Relaxed structures from a DFT study of gaseous Li(allyl); name: (allyl)lithium

They can include metastable forms and fragments. An ion may have rearranged or come apart. Learned potentials proposed many of the starting structures.

The neutral form of Li(allyl) (3 C, 5 H and 1 Li atoms, singlet), relaxed in ωB97X-D3(BJ):
9
pbc="F F F"
Li -0.336 -1.204 1.013
C -1.197 0.365 -0.021
C 0.186 0.519 0.086
C 1.15 -0.447 -0.209
H -1.594 -0.348 -0.748
H -1.86 1.174 0.255
H 0.533 1.392 0.64
H 2.201 -0.232 -0.069
H 0.917 -1.218 -0.948

The cation of Li(allyl) (3 C, 5 H and 1 Li atoms, charge +1, doublet), relaxed in ωB97X-D3(BJ):
9
pbc="F F F"
Li -0.318 -1.279 1.328
C -1.171 0.413 -0.133
C 0.191 0.522 0.128
C 1.139 -0.381 -0.34
H -1.551 -0.344 -0.816
H -1.875 1.147 0.24
H 0.53 1.347 0.751
H 2.193 -0.251 -0.125
H 0.862 -1.174 -1.033

The anion of Li(allyl) (3 C, 5 H and 1 Li atoms, charge -1, doublet), relaxed in ωB97X-D3(BJ):
9
pbc="F F F"
Li -0.313 -1.22 1.118
C -1.2 0.381 -0.043
C 0.183 0.517 0.057
C 1.155 -0.427 -0.264
H -1.631 -0.361 -0.714
H -1.857 1.18 0.279
H 0.533 1.382 0.624
H 2.205 -0.213 -0.104
H 0.925 -1.238 -0.955
